Relaxed crystal structures

HfTi2O6 (P-31m), relaxed in r2SCAN:
{"group": "P-31m", "cell": {"a": 5.011, "c": 4.534}, "sites": [["Hf", "1a", 0, 0, 0], ["Ti", "2d", "1/3", "2/3", 0.5], ["O", "6k", 0.3434, 0, 0.2674]]}

Hf2ZrO6 (P-31m), relaxed in r2SCAN:
{"group": "P-31m", "cell": {"a": 5.334, "c": 4.55}, "sites": [["Zr", "1a", 0, 0, 0], ["Hf", "2d", "1/3", "2/3", 0.5], ["O", "6k", 0.3333, 0, 0.2606]]}

ThHf2O6 (P-31m), relaxed in r2SCAN:
{"group": "P-31m", "cell": {"a": 5.443, "c": 4.95}, "sites": [["Th", "1a", 0, 0, 0], ["Hf", "2d", "1/3", "2/3", 0.5], ["O", "6k", 0.3531, 0, 0.2751]]}

ThZr2O6 (P-31m), relaxed in r2SCAN:
{"group": "P-31m", "cell": {"a": 5.492, "c": 4.928}, "sites": [["Th", "1a", 0, 0, 0], ["Zr", "2d", "1/3", "2/3", 0.5], ["O", "6k", 0.3512, 0, 0.2743]]}

ThHf2O6 (P-31m), relaxed in PBE0:
{"group": "P-31m", "cell": {"a": 5.443, "c": 4.942}, "sites": [["Th", "1a", 0, 0, 0], ["Hf", "2d", "1/3", "2/3", 0.5], ["O", "6k", 0.352, 0, 0.2755]]}
